Relaxed structures from a DFT study of these cases:
- C on O's site with added F near the interface of amorphous SiO2 on amorphous InGaZnO4 (model 2)
- C on O's site near the interface of amorphous SiO2 on amorphous InGaZnO4 (model 2)

They can include metastable forms and reference structures, such as a clean host or a free molecule. Learned potentials proposed many of the starting structures, and made any amorphous part.

A periodic cell (CFGa20In20O149Si35Zn20, charge +3), relaxed in r2SCAN:
246
Lattice="11 0 0 0 11 0 0 0 26.7144" pbc="T T T"
O 6.979 1.383 0.046
In 8.392 5.782 0.072
O 3.521 9.095 0.103
O 7.336 3.857 0.48
O 6.65 6.896 0.634
Zn 10.734 3.54 0.668
O 6.707 9.472 0.836
O 9.619 10.511 0.771
Zn 5.81 0.147 0.87
Zn 2.658 7.602 1.144
Ga 2.53 10.501 1.1
O 9.751 7.827 1.18
Zn 2.419 2.489 1.681
O 3.868 6.29 1.68
O 4.168 0.104 1.807
O 1.486 9.145 1.839
O 1.089 3.998 2.044
Zn 10.497 0.609 2.108
O 9.778 2.461 2.123
O 9.032 5.398 2.08
In 8.457 9.216 2.116
O 1.491 0.854 2.275
Zn 10.626 6.596 2.331
In 5.689 6.694 2.476
In 7.978 3.537 2.569
O 3.634 3.3 2.846
In 2.787 5.168 3.07
O 1.383 6.796 3.141
O 6.667 2.094 3.326
O 7.37 7.786 3.268
O 9.052 10.792 3.426
O 6.734 5.076 3.473
Ga 4.583 10.378 3.489
Ga 1.686 8.579 3.617
In 0.065 3.258 3.738
O 6.378 10.293 3.78
Ga 8.331 6.184 3.934
O 3.551 8.881 3.89
Zn 4.87 2.486 4.035
Zn 1.976 0.75 4.223
O 9.923 7.08 4.245
Ga 7.443 0.748 4.323
O 9.326 4.193 4.409
O 4.539 6.365 4.366
O 3.868 0.709 4.573
O 0.986 9.972 4.707
O 1.555 4.552 4.878
Zn 10.178 0.093 5.004
O 0.503 1.665 5.101
Zn 6.968 8.713 5.065
Ga 5.848 5.207 5.183
O 8.757 1.397 5.506
O 4.543 3.872 5.481
In 0.266 6.157 5.47
Ga 3.943 7.735 5.483
O 7.194 6.662 5.581
O 1.908 7.632 5.689
O 6.228 1.19 6.12
O 5.262 9.002 6.123
Ga 2.832 3.967 6.192
O 8.179 9.825 6.219
In 9.005 3.325 6.332
O 7.104 4.296 6.333
Ga 1.533 9.288 6.422
In 4.554 0.128 6.549
O 2.674 2.199 6.692
O 9.69 5.529 6.853
O 4.213 6.742 7.089
Zn 7.864 0.58 7.194
Ga 0.917 1.786 7.222
Zn 6.116 2.85 7.218
Ga 7.827 5.9 7.224
O 2.983 9.993 7.226
O 10.652 0.054 7.4
O 10.682 3.08 7.528
C 0.002 9.826 7.465
O 1.972 4.988 7.566
Zn 5.544 7.944 7.836
Ga 8.402 9.009 7.818
O 10.281 8.919 7.995
O 7.924 2.283 8.143
O 7.451 7.523 8.165
O 4.858 3.685 8.32
Zn 0.06 4.818 8.264
Ga 3.027 6.254 8.402
O 4.611 0.714 8.707
Zn 3.41 2.438 8.689
O 7.257 5.098 8.932
O 1.634 1.707 8.983
O 7.889 10.101 9.194
In 3.441 10.011 9.305
O 10.244 6.13 9.424
O 1.998 7.434 9.368
O 4.918 8.55 9.584
F 1.404 10.184 9.59
Ga 5.518 4.58 9.799
O 4.189 5.901 9.82
Ga 8.492 2.441 9.889
O 9.912 1.288 10.117
Ga 8.548 5.645 10.118
Ga 0.401 7.304 10.226
Zn 9.484 10.431 10.368
Ga 0.601 1.968 10.453
O 4.077 3.079 10.671
In 6.808 8.851 10.656
In 5.085 1.255 10.757
O 9.094 3.992 10.778
O 1.079 3.737 10.914
O 10.769 8.944 10.892
O 7.151 1.919 11.095
Ga 4.001 7.146 11.19
O 8.111 7.054 11.236
O 3.396 10.92 11.236
O 6.17 4.799 11.536
Ga 2.793 3.988 11.611
O 5.883 10.529 11.597
In 1.463 10.111 11.769
Zn 10.608 4.568 11.949
O 8.412 9.712 11.917
O 0.114 6.505 12.018
O 2.831 8.377 12.035
O 0.8 1.082 12.078
O 5.496 7.828 12.156
O 3.117 5.751 12.274
Zn 7.038 3.357 12.511
In 9.646 8.114 12.543
In 7.384 0.331 12.797
In 6.845 6.291 12.886
In 4.334 9.751 12.928
Zn 1.641 7.111 13.118
O 2.709 3.377 13.345
O 0.459 8.854 13.542
O 6.089 2.007 13.569
O 8.085 4.633 13.597
O 10.476 3.638 13.697
In 1.002 2.14 13.831
O 2.442 10.472 13.829
O 9.002 0.818 13.894
O 8.391 7.321 14.016
In 3.494 5.042 14.297
O 5.668 10.627 14.304
O 5.353 6.101 14.451
Si 1.195 9.841 14.634
Si 9.23 4.127 14.659
Si 5.581 1.158 14.877
O 0.172 0.052 15.012
O 2.179 6.566 15.014
Si 9.526 0.006 15.163
O 8.968 9.49 15.167
O 4.083 1.561 15.311
O 8.53 2.993 15.547
Si 8.246 8.082 15.454
O 4.094 8.178 15.566
O 1.606 2.587 15.681
O 9.803 5.197 15.749
Si 5.363 7.168 15.71
O 6.652 8.109 15.729
O 1.587 9.004 15.939
O 6.585 1.346 16.132
Si 2.593 7.755 16.087
Si 3.099 2.481 16.19
O 3.861 4.024 16.199
O 9.121 0.666 16.569
Si 8.046 1.873 16.594
O 8.922 7.385 16.72
O 5.159 6.213 16.996
Si 9.383 5.896 17.163
Si 4.671 4.75 17.486
O 2.653 7.421 17.645
O 3.067 2.015 17.706
O 5.915 3.85 17.899
O 8.174 5.109 17.887
O 8.052 2.457 18.088
O 10.562 6.081 18.238
O 0.669 0.831 18.399
Si 7.404 3.855 18.555
O 3.636 4.852 18.689
Si 1.928 1.809 18.827
Si 2.58 7.91 19.202
O 9.783 9.803 19.233
O 1.325 3.224 19.314
O 2.986 9.457 19.417
Si 10.793 0.06 19.545
O 1.101 7.575 19.725
Si 10.855 6.56 19.769
O 2.813 1.089 19.975
O 3.594 7.045 20.093
O 7.388 3.905 20.158
Si 3.787 5.457 20.197
O 9.903 1.153 20.37
O 9.666 7.444 20.441
Si 2.505 10.59 20.486
O 0.154 5.208 20.627
Si 9.238 9.001 20.58
O 0.909 10.46 20.567
Si 1.249 4.011 20.726
O 5.269 5.28 20.729
O 7.643 9.053 20.931
O 2.679 4.696 21.085
Si 6.477 4.461 21.377
Si 9.34 0.593 21.788
O 0.959 2.871 21.843
O 9.765 9.982 21.824
O 7.715 0.552 21.869
O 3.116 10.478 21.952
O 5.815 3.248 22.214
Si 7.172 10.025 22.168
O 7.32 5.461 22.286
O 5.582 9.883 22.271
O 9.979 1.498 22.971
Si 4.336 10.618 22.969
Si 0.407 2.237 23.202
O 8.81 7.397 23.344
O 4.823 1.103 23.366
O 9.596 4.962 23.443
Si 8.249 5.878 23.524
Si 5.269 2.628 23.575
O 7.767 9.735 23.665
O 1.31 1.172 24.068
O 3.919 3.354 24.183
O 0.424 3.419 24.302
O 0.93 5.956 24.285
Si 8.826 8.692 24.306
O 3.811 9.933 24.335
Si 10.758 4.857 24.526
O 6.444 2.825 24.699
O 10.264 9.247 24.732
O 3.187 7.342 24.803
O 7.539 5.664 24.933
Si 3.969 8.676 25.309
Si 2.048 6.343 25.378
O 5.548 8.339 25.357
Si 1.15 1.279 25.678
Si 3.462 3.51 25.715
O 8.145 8.24 25.746
O 2.749 4.945 25.944
O 10.241 4.895 26.09
O 10.719 1.817 26.277
O 2.358 2.341 26.281
Si 6.384 2.888 26.316
O 1.448 10.825 26.345
Zn 8.917 1.008 26.536
Si 6.698 8.25 26.451
O 1.282 7.148 26.574
In 10.966 8.975 26.622
O 4.778 3.152 26.651

A periodic cell (CFGa20In20O149Si35Zn20, charge +3), relaxed in HSE06:
246
Lattice="11 0 0 0 11 0 0 0 26.7144" pbc="T T T"
O 6.941 1.349 0.049
O 3.541 9.103 0.108
O 7.25 3.817 0.466
Zn 10.732 3.541 0.553
O 6.714 6.859 0.665
Zn 5.805 0.053 0.834
O 9.629 10.544 0.786
O 6.766 9.42 0.871
Ga 2.542 10.54 1.058
Zn 2.669 7.594 1.154
O 9.795 7.898 1.226
O 3.95 6.28 1.636
Zn 2.433 2.59 1.659
O 4.186 0.13 1.791
O 1.463 9.225 1.79
O 1.083 4.112 1.927
O 9.037 5.327 1.932
O 9.726 2.497 1.976
Zn 10.54 0.685 2.065
O 1.542 0.915 2.129
Zn 10.758 6.569 2.157
In 8.512 9.232 2.169
In 7.91 3.46 2.528
In 5.713 6.714 2.5
O 1.516 6.879 2.922
O 3.555 3.327 2.984
In 2.841 5.249 3.085
O 7.433 7.729 3.342
O 6.628 2.111 3.421
O 9.031 10.847 3.435
O 6.755 5.118 3.529
Ga 4.583 10.426 3.481
In 0.001 3.469 3.573
Ga 8.457 6.045 3.636
Ga 1.727 8.636 3.563
O 3.607 8.889 3.748
O 6.373 10.301 3.799
Zn 1.979 0.864 4.089
O 10.017 6.868 4.064
Zn 4.831 2.519 4.163
O 9.19 4.133 4.311
O 4.48 6.337 4.337
Ga 7.45 0.735 4.353
O 3.835 0.722 4.61
O 1.012 10.061 4.621
O 0.488 1.867 4.703
Zn 10.271 0.314 4.907
O 1.512 4.715 4.899
Zn 6.93 8.712 5.066
Ga 5.808 5.258 5.246
Ga 3.874 7.747 5.413
O 1.937 7.761 5.49
O 8.729 1.359 5.588
In 0.238 6.294 5.563
O 4.496 3.928 5.679
O 6.772 6.774 5.941
O 5.127 9.041 6.052
O 6.156 1.203 6.181
Ga 2.711 4.104 6.231
In 9.006 3.294 6.314
O 7.084 4.289 6.343
Ga 1.431 9.416 6.339
O 8.036 9.783 6.299
In 4.526 0.046 6.553
F 0.207 0.296 6.833
O 9.591 5.352 6.828
O 10.262 7.829 6.761
O 2.574 2.423 6.971
O 4.122 6.777 7.061
Zn 6.111 2.874 7.249
Ga 7.812 5.886 7.231
Zn 7.764 0.542 7.261
C 10.897 8.752 7.328
O 2.807 10.083 7.276
Ga 0.926 1.819 7.538
O 10.659 3.074 7.642
O 1.894 5.182 7.616
Zn 5.701 7.834 7.612
Ga 8.478 8.969 7.838
O 7.964 2.284 8.166
Zn 0.006 4.857 8.254
O 7.63 7.477 8.348
O 10.312 9.335 8.29
Ga 3.015 6.413 8.435
O 4.542 0.567 8.666
Zn 3.334 2.273 8.848
O 5.19 3.224 8.881
O 7.276 5.125 8.969
O 7.873 10.184 9.122
O 1.568 1.327 9.197
In 3.436 9.792 9.237
O 5.086 8.562 9.315
O 10.332 6.291 9.378
O 2.068 7.687 9.406
Ga 5.652 4.72 9.826
O 4.169 5.889 9.829
Ga 8.563 2.551 9.872
Ga 8.629 5.809 10.032
O 9.91 1.344 10.203
Ga 0.475 7.392 10.283
Zn 9.451 10.489 10.291
In 5.36 1.402 10.408
In 6.761 8.904 10.525
Ga 0.604 1.92 10.623
O 9.146 4.136 10.689
O 3.706 2.586 10.828
O 10.885 9.077 10.897
O 1.047 3.686 11.002
O 7.253 1.999 11.132
O 3.171 10.55 11.088
O 8.128 7.076 11.261
Ga 3.983 6.936 11.389
O 5.793 10.636 11.46
O 6.036 4.814 11.629
Ga 2.758 3.785 11.747
O 8.359 9.72 11.825
In 1.406 10.083 11.947
Zn 10.582 4.585 11.968
O 0.103 6.562 12.015
O 5.503 7.835 12.06
O 0.777 1.056 12.243
O 2.84 8.18 12.217
O 3.119 5.557 12.328
In 9.602 8.173 12.514
Zn 6.954 3.375 12.583
In 7.324 0.329 12.74
In 4.307 9.728 12.794
In 6.854 6.328 12.88
Zn 1.56 7.081 13.251
O 2.618 3.342 13.52
O 6.107 1.982 13.612
O 8.044 4.652 13.617
O 0.389 8.831 13.615
O 10.411 3.625 13.72
O 8.948 0.706 13.887
O 2.425 10.378 13.879
In 0.916 2.142 13.977
O 8.381 7.351 14.006
O 5.621 10.588 14.195
In 3.477 5.008 14.372
O 5.308 6.134 14.415
Si 9.163 4.107 14.68
Si 1.167 9.803 14.706
Si 5.558 1.087 14.86
O 0.144 0.02 15.05
O 2.161 6.522 15.087
Si 9.494 10.961 15.178
O 4.072 1.497 15.319
O 8.965 9.448 15.255
O 8.434 2.959 15.524
Si 8.219 8.052 15.473
O 4.067 8.155 15.629
Si 5.336 7.152 15.712
O 6.624 8.09 15.726
O 1.588 2.477 15.818
O 9.767 5.141 15.78
O 1.548 8.952 15.999
O 6.564 1.219 16.122
Si 2.58 7.723 16.148
Si 3.11 2.403 16.235
O 3.858 3.957 16.225
O 9.119 0.668 16.563
Si 7.996 1.822 16.58
O 8.859 7.316 16.73
O 5.162 6.148 16.961
Si 9.357 5.851 17.189
Si 4.664 4.708 17.496
O 2.653 7.385 17.696
O 3.142 1.935 17.751
O 5.902 3.813 17.918
O 8.175 5.048 17.922
O 8.006 2.399 18.072
O 10.548 6.079 18.236
O 0.717 0.775 18.42
Si 7.391 3.796 18.566
O 3.626 4.854 18.685
Si 1.972 1.754 18.848
Si 2.581 7.883 19.246
O 9.811 9.765 19.234
O 1.369 3.183 19.289
O 2.989 9.427 19.445
Si 10.818 0.02 19.555
O 1.1 7.548 19.748
Si 10.853 6.537 19.77
O 2.828 1.048 20.025
O 3.591 7.02 20.137
O 7.39 3.834 20.162
Si 3.788 5.432 20.201
O 9.912 1.12 20.347
O 9.671 7.419 20.447
Si 2.51 10.55 20.524
O 0.165 5.168 20.588
Si 9.249 8.978 20.58
O 0.916 10.428 20.596
Si 1.262 3.978 20.694
O 5.278 5.24 20.689
O 7.656 9.034 20.922
O 2.684 4.662 21.078
Si 6.491 4.45 21.356
Si 9.344 0.578 21.768
O 0.95 2.842 21.796
O 9.765 9.969 21.816
O 7.724 0.533 21.851
O 3.118 10.398 21.984
O 5.844 3.266 22.229
O 7.345 5.5 22.191
Si 7.192 10.007 22.161
O 5.604 9.873 22.253
O 9.974 1.499 22.939
Si 4.361 10.595 22.963
Si 0.398 2.242 23.166
O 4.804 1.106 23.291
O 8.816 7.408 23.324
O 9.605 4.994 23.366
Si 8.251 5.892 23.451
Si 5.256 2.615 23.551
O 7.776 9.726 23.664
O 1.313 1.192 24.02
O 3.914 3.352 24.143
O 0.416 3.447 24.233
O 0.939 5.983 24.248
Si 8.835 8.683 24.309
O 3.907 9.943 24.363
Si 10.761 4.889 24.454
O 6.41 2.765 24.698
O 7.496 5.625 24.825
O 3.193 7.373 24.783
O 10.259 9.241 24.753
Si 2.052 6.372 25.348
Si 4 8.672 25.328
O 5.566 8.295 25.418
Si 1.153 1.283 25.628
Si 3.436 3.52 25.664
O 8.16 8.183 25.732
O 2.76 4.968 25.884
O 10.209 4.916 26.001
O 10.714 1.814 26.195
O 2.324 2.381 26.227
Si 6.32 2.826 26.306
O 1.479 10.836 26.272
Zn 8.911 1.014 26.538
Si 6.742 8.208 26.481
O 4.724 3.127 26.626
O 1.293 7.159 26.551
In 10.982 9.02 26.641
In 8.309 5.659 26.673

A periodic cell (CFGa20In20O149Si35Zn20, charge +3), relaxed in HSE06:
246
Lattice="11 0 0 0 11 0 0 0 26.7144" pbc="T T T"
O 6.941 1.365 0
In 8.331 5.712 0.026
O 3.547 9.101 0.058
O 7.28 3.829 0.463
Zn 10.735 3.552 0.608
O 6.646 6.876 0.621
O 9.61 10.538 0.744
Zn 5.782 0.087 0.78
O 6.723 9.446 0.806
Ga 2.539 10.527 1.031
Zn 2.669 7.605 1.083
O 9.766 7.883 1.169
Zn 2.446 2.56 1.684
O 3.858 6.286 1.676
O 4.175 0.118 1.768
O 1.496 9.169 1.751
Zn 10.517 0.684 2.018
O 1.094 4.068 2
O 8.987 5.384 2.023
O 1.525 0.887 2.131
O 9.755 2.515 2.055
In 8.47 9.225 2.1
Zn 10.613 6.597 2.264
In 7.941 3.535 2.547
In 5.667 6.702 2.462
O 3.56 3.309 3.013
In 2.773 5.219 3.092
O 1.379 6.845 3.088
O 7.331 7.8 3.244
O 6.663 2.124 3.376
O 9.051 10.814 3.399
O 6.69 5.074 3.463
Ga 1.749 8.627 3.523
Ga 4.585 10.401 3.454
In 0.007 3.409 3.657
O 3.619 8.85 3.733
O 6.372 10.321 3.785
Ga 8.281 6.172 3.883
Zn 1.981 0.844 4.081
O 9.886 7.004 4.12
Zn 4.869 2.488 4.155
Ga 7.495 0.738 4.256
O 9.224 4.157 4.397
O 4.508 6.317 4.358
O 3.838 0.694 4.58
O 1.064 10.048 4.573
O 0.51 1.808 4.825
Zn 10.271 0.235 4.907
O 1.527 4.69 4.933
Zn 6.928 8.734 5.05
Ga 5.839 5.212 5.199
In 0.256 6.352 5.435
Ga 3.888 7.71 5.426
O 8.736 1.346 5.532
O 7.179 6.65 5.549
O 1.98 7.715 5.581
O 4.543 3.894 5.693
O 5.12 9.023 6.046
O 6.107 1.242 6.156
Ga 2.751 4.055 6.229
In 9.019 3.28 6.33
Ga 1.386 9.367 6.298
O 7.108 4.306 6.386
O 10.62 8.618 6.371
O 7.923 9.797 6.372
In 4.488 0.059 6.533
O 9.742 5.55 6.825
F 0.187 0.127 6.927
O 2.609 2.348 6.921
O 4.215 6.738 7.066
Zn 7.74 0.556 7.167
Zn 6.098 2.871 7.244
Ga 7.884 5.912 7.18
O 2.745 10.049 7.269
Ga 0.93 1.761 7.451
O 10.706 3.08 7.559
C 10.403 8.544 7.64
O 2.037 5.062 7.695
Zn 5.579 7.979 7.715
Ga 8.473 8.907 7.86
O 8.014 2.235 8.139
O 7.405 7.467 8.127
Zn 0.105 4.855 8.216
O 0.413 8.49 8.367
Ga 3.157 6.292 8.479
O 4.545 0.607 8.637
Zn 3.334 2.309 8.823
O 5.285 3.199 8.926
O 7.448 5.09 8.943
O 1.575 1.313 9.135
O 7.96 10.008 9.233
In 3.377 9.956 9.252
O 4.971 8.659 9.396
O 10.389 6.159 9.457
Ga 5.815 4.714 9.819
O 4.393 5.877 9.796
O 2.316 7.357 9.799
Ga 8.592 2.479 9.872
O 9.951 1.274 10.14
Ga 8.711 5.69 10.132
Ga 0.498 7.401 10.232
In 5.363 1.444 10.429
Zn 9.426 10.466 10.441
Ga 0.633 1.891 10.594
In 6.704 8.894 10.602
O 3.666 2.577 10.785
O 9.156 4.017 10.793
O 10.86 9.059 10.923
O 1.052 3.665 10.967
O 7.293 1.926 11.127
O 3.104 10.59 11.125
Ga 3.823 7.043 11.236
O 8.131 7.04 11.238
O 5.747 10.658 11.484
O 6.164 4.738 11.619
Ga 2.766 3.824 11.704
O 8.317 9.684 11.925
Zn 10.644 4.574 12
O 0.085 6.564 12.05
O 5.441 7.818 12.018
In 1.367 10.063 12.01
O 0.74 1.053 12.233
O 3.123 5.595 12.253
O 2.818 8.25 12.347
In 9.588 8.117 12.534
Zn 7.101 3.34 12.587
In 7.285 0.306 12.791
In 4.268 9.75 12.842
In 6.802 6.315 12.858
Zn 1.52 7.105 13.281
O 2.625 3.378 13.478
O 6.106 2.01 13.598
O 8.074 4.667 13.648
O 10.441 3.63 13.746
O 0.351 8.864 13.655
O 8.914 0.734 13.915
O 2.375 10.454 13.937
In 0.944 2.14 13.959
O 8.318 7.35 14.009
O 5.589 10.629 14.223
In 3.473 5.054 14.317
O 5.297 6.16 14.423
Si 9.195 4.123 14.703
Si 1.128 9.835 14.751
Si 5.541 1.145 14.86
O 0.104 0.047 15.1
O 2.143 6.529 15.095
O 8.938 9.455 15.246
Si 9.455 10.975 15.201
O 4.055 1.563 15.305
Si 8.182 8.065 15.47
O 8.476 2.977 15.563
O 4.037 8.179 15.624
Si 5.315 7.186 15.714
O 6.592 8.138 15.736
O 1.579 2.537 15.797
O 9.795 5.169 15.793
O 1.518 8.96 16.025
O 6.536 1.29 16.127
Si 3.098 2.471 16.223
O 3.847 4.018 16.212
Si 2.556 7.734 16.151
O 9.058 0.653 16.595
Si 7.981 1.849 16.6
O 8.825 7.328 16.726
O 5.153 6.196 16.973
Si 9.358 5.878 17.191
Si 4.655 4.751 17.491
O 3.123 2.003 17.739
O 2.64 7.395 17.7
O 5.898 3.86 17.91
O 8.191 5.063 17.934
O 7.982 2.419 18.095
O 10.55 6.126 18.234
O 0.699 0.825 18.402
Si 7.38 3.828 18.572
O 3.626 4.881 18.692
Si 1.955 1.804 18.833
Si 2.572 7.91 19.243
O 9.802 9.805 19.213
O 1.346 3.221 19.301
O 2.979 9.458 19.427
Si 10.805 0.062 19.535
Si 10.846 6.572 19.77
O 1.095 7.58 19.763
O 2.819 1.086 19.997
O 3.586 7.055 20.138
O 7.37 3.874 20.17
Si 3.777 5.466 20.204
O 9.901 1.155 20.34
O 9.658 7.455 20.436
Si 2.499 10.589 20.495
O 0.145 5.204 20.595
Si 9.238 9.013 20.555
O 0.905 10.469 20.573
Si 1.245 4.016 20.704
O 5.262 5.28 20.715
O 7.643 9.07 20.89
O 2.667 4.702 21.081
Si 6.464 4.463 21.368
O 7.713 0.561 21.841
Si 9.334 0.603 21.756
O 0.939 2.885 21.817
O 9.753 9.995 21.797
O 3.107 10.455 21.956
Si 7.178 10.033 22.133
O 5.8 3.259 22.205
O 5.589 9.899 22.222
O 7.307 5.477 22.253
O 9.966 1.51 22.938
Si 4.348 10.617 22.94
Si 0.387 2.255 23.173
O 4.812 1.108 23.327
O 8.795 7.403 23.317
O 9.58 4.98 23.407
Si 5.245 2.628 23.55
Si 8.232 5.889 23.491
O 7.759 9.736 23.633
O 1.3 1.201 24.029
O 3.897 3.352 24.148
O 0.92 5.963 24.239
O 0.39 3.434 24.27
Si 8.813 8.691 24.282
O 3.865 9.936 24.316
Si 10.74 4.878 24.488
O 6.409 2.822 24.681
O 3.183 7.356 24.745
O 10.241 9.252 24.716
O 7.513 5.657 24.888
Si 2.042 6.362 25.32
O 5.554 8.297 25.339
Si 3.987 8.666 25.271
Si 1.144 1.295 25.638
Si 3.435 3.524 25.672
O 8.14 8.219 25.715
O 2.75 4.97 25.886
O 10.218 4.918 26.046
O 10.71 1.817 26.237
O 2.329 2.378 26.245
Si 6.338 2.865 26.292
O 1.463 10.836 26.267
Si 6.705 8.22 26.431
Zn 8.893 0.991 26.465
O 1.287 7.169 26.512
O 4.736 3.149 26.625
In 10.963 8.999 26.595

A periodic cell (Ga20In20O150Si35Zn20), relaxed in r2SCAN:
245
Lattice="11 0 0 0 11 0 0 0 26.7144" pbc="T T T"
In 8.401 5.854 0.112
O 3.489 9.084 0.137
Zn 8.972 1.181 0.214
O 6.936 1.474 0.17
Zn 10.695 3.532 0.544
O 7.225 3.978 0.476
O 6.639 6.951 0.632
O 6.708 9.531 0.847
O 9.723 10.549 0.928
Zn 5.825 0.213 1.011
O 9.687 7.775 1.138
Ga 2.493 10.51 1.102
Zn 2.564 7.586 1.242
O 3.873 6.275 1.648
Zn 2.364 2.566 1.678
O 4.143 0.125 1.823
O 9.511 2.44 1.791
O 0.998 4.034 1.928
O 1.426 9.19 1.892
O 1.549 0.876 2.095
O 9.005 5.345 2.098
In 8.45 9.221 2.114
Zn 10.597 6.574 2.339
Zn 10.473 0.723 2.416
In 7.812 3.488 2.539
In 5.661 6.707 2.483
O 3.54 3.338 2.922
O 1.417 6.823 2.9
In 2.793 5.244 3.145
O 7.389 7.741 3.252
O 6.528 2.073 3.426
O 8.805 10.847 3.407
O 6.627 5.048 3.46
Ga 4.458 10.408 3.51
In 10.906 3.525 3.618
Ga 1.621 8.521 3.746
Ga 8.311 6.071 3.942
O 3.497 8.893 3.869
O 6.229 10.283 3.854
Zn 1.827 0.81 4.074
Zn 4.736 2.486 4.131
O 0.109 1.584 4.264
O 9.969 6.836 4.258
Ga 7.312 0.722 4.435
O 9.059 4.041 4.376
O 4.473 6.355 4.379
O 3.68 0.71 4.644
O 0.755 9.964 4.7
O 1.427 4.578 4.874
Zn 6.931 8.658 5.001
Zn 9.89 10.799 5.045
Ga 5.764 5.183 5.204
O 1.898 7.611 5.476
Ga 3.795 7.745 5.516
O 4.436 3.856 5.627
O 7.177 6.583 5.554
O 8.682 1.239 5.687
In 0.271 6.303 5.775
O 8.331 9.661 5.985
O 5.248 8.928 6.112
O 6.167 1.082 6.189
Ga 2.65 3.978 6.194
In 9.008 3.192 6.369
O 6.993 4.234 6.372
Ga 1.229 10.235 6.506
In 4.497 10.942 6.541
O 9.623 5.266 6.912
O 2.567 2.324 6.964
O 4.253 6.675 7.068
O 10.424 7.871 7.145
Zn 6.092 2.771 7.246
Ga 7.82 5.817 7.183
O 2.868 9.71 7.156
Zn 7.744 0.462 7.364
Ga 0.912 1.453 7.417
O 10.778 2.885 7.529
O 1.865 5.146 7.525
Ga 8.675 8.876 7.588
Zn 5.648 7.882 7.766
O 0.264 8.885 7.751
O 7.577 7.5 8.084
O 7.982 2.287 8.162
O 10.265 9.838 8.207
Zn 0.065 4.62 8.322
Ga 3.077 6.255 8.389
O 4.498 0.482 8.618
Zn 3.304 2.251 8.789
O 5.246 3.09 8.905
O 7.861 10.104 8.874
O 7.311 5.134 8.956
O 1.581 1.148 9.172
In 3.317 9.802 9.249
O 10.405 6.092 9.423
O 4.93 8.425 9.514
O 2.247 7.442 9.587
Ga 5.71 4.614 9.819
O 4.222 5.719 9.77
Ga 8.53 2.476 9.895
Ga 8.678 5.706 10.055
Zn 9.551 10.384 10.11
O 9.901 1.287 10.159
Ga 0.547 7.239 10.287
In 5.198 1.31 10.485
Ga 0.612 1.881 10.539
In 6.816 8.874 10.479
O 3.584 2.622 10.738
O 9.076 4.041 10.795
O 10.979 8.965 10.799
O 0.988 3.698 10.852
O 7.208 1.945 11.118
Ga 3.959 7.113 11.095
O 3.343 10.708 11.129
O 8.16 7.063 11.191
O 5.895 10.573 11.458
Ga 2.716 3.933 11.595
O 6.076 4.753 11.629
O 8.475 9.744 11.7
In 1.5 10.088 11.851
Zn 10.59 4.541 11.974
O 0.116 6.494 12.059
O 5.512 7.823 12.055
O 0.77 1.041 12.18
O 3.101 5.696 12.199
O 2.859 8.293 12.177
In 9.665 8.162 12.441
Zn 7.062 3.367 12.546
In 7.427 0.341 12.664
In 6.854 6.333 12.822
In 4.394 9.714 12.822
Zn 1.639 7.091 13.166
O 2.623 3.419 13.38
O 6.194 2.011 13.621
O 8.096 4.681 13.624
O 0.423 8.86 13.58
O 10.448 3.595 13.732
O 8.976 0.757 13.908
In 1.005 2.123 13.897
O 2.451 10.461 13.875
O 8.394 7.402 13.966
In 3.541 5.056 14.226
O 5.709 10.604 14.228
O 5.369 6.143 14.433
Si 9.212 4.12 14.676
Si 1.196 9.835 14.659
Si 5.638 1.112 14.85
O 0.177 0.046 15.065
O 2.203 6.537 15.052
Si 9.532 -0.001 15.187
O 4.138 1.538 15.293
O 8.988 9.491 15.286
Si 8.247 8.084 15.435
O 8.459 3.015 15.569
O 4.102 8.184 15.63
O 1.652 2.538 15.748
Si 5.375 7.181 15.706
O 6.657 8.129 15.738
O 9.832 5.152 15.784
O 1.577 8.979 15.964
Si 2.599 7.741 16.102
O 6.596 1.261 16.162
Si 3.169 2.46 16.181
O 3.921 4.006 16.182
O 9.164 0.712 16.584
Si 8.033 1.86 16.603
O 8.888 7.335 16.697
O 5.21 6.204 16.989
Si 9.4 5.882 17.169
Si 4.703 4.745 17.463
O 3.163 1.998 17.711
O 2.648 7.406 17.667
O 5.94 3.86 17.934
O 8.231 5.083 17.945
O 8.039 2.432 18.109
O 10.587 6.134 18.227
O 0.733 0.814 18.383
Si 7.428 3.839 18.588
O 3.654 4.863 18.659
Si 1.993 1.8 18.8
Si 2.604 7.907 19.212
O 9.825 9.797 19.223
O 1.374 3.216 19.272
O 3.013 9.455 19.42
Si 10.835 0.06 19.524
Si 10.877 6.571 19.768
O 1.135 7.574 19.769
O 2.853 1.087 19.976
O 3.633 7.046 20.091
O 7.42 3.896 20.193
Si 3.811 5.453 20.169
O 9.934 1.162 20.321
O 9.693 7.457 20.45
Si 2.537 10.591 20.492
O 0.169 5.192 20.584
Si 9.265 9.017 20.583
O 0.94 10.466 20.561
Si 1.272 4.001 20.687
O 5.289 5.255 20.7
O 7.67 9.075 20.93
O 2.694 4.702 21.051
Si 6.499 4.475 21.398
Si 9.361 0.627 21.75
O 7.735 0.58 21.804
O 0.984 2.858 21.789
O 9.796 10.018 21.802
O 3.148 10.459 21.951
O 5.845 3.271 22.245
Si 7.201 10.061 22.167
O 7.301 5.523 22.287
O 5.612 9.911 22.285
O 9.987 1.551 22.913
Si 4.352 10.629 22.991
Si 0.419 2.275 23.176
O 4.814 1.133 23.335
O 8.776 7.475 23.334
O 9.6 5.051 23.373
Si 8.246 5.947 23.525
Si 5.264 2.65 23.597
O 7.819 9.82 23.651
O 1.328 1.215 24.018
O 3.914 3.393 24.161
O 0.426 3.5 24.212
O 0.925 6.028 24.241
Si 8.836 8.75 24.334
O 3.816 9.967 24.354
Si 10.752 4.929 24.473
O 6.419 2.815 24.734
O 3.182 7.387 24.777
O 10.284 9.238 24.774
O 7.57 5.713 24.939
Si 3.945 8.707 25.349
Si 2.028 6.406 25.362
O 5.529 8.39 25.369
Si 1.163 1.269 25.644
Si 3.422 3.548 25.692
O 8.107 8.315 25.738
O 2.713 4.986 25.891
O 10.215 4.948 26.019
O 10.74 1.835 26.172
O 2.346 2.37 26.219
O 1.489 10.807 26.255
Si 6.333 2.933 26.355
O 1.266 7.205 26.545
Si 6.676 8.311 26.47
O 4.722 3.205 26.644
In 10.972 9.041 26.706
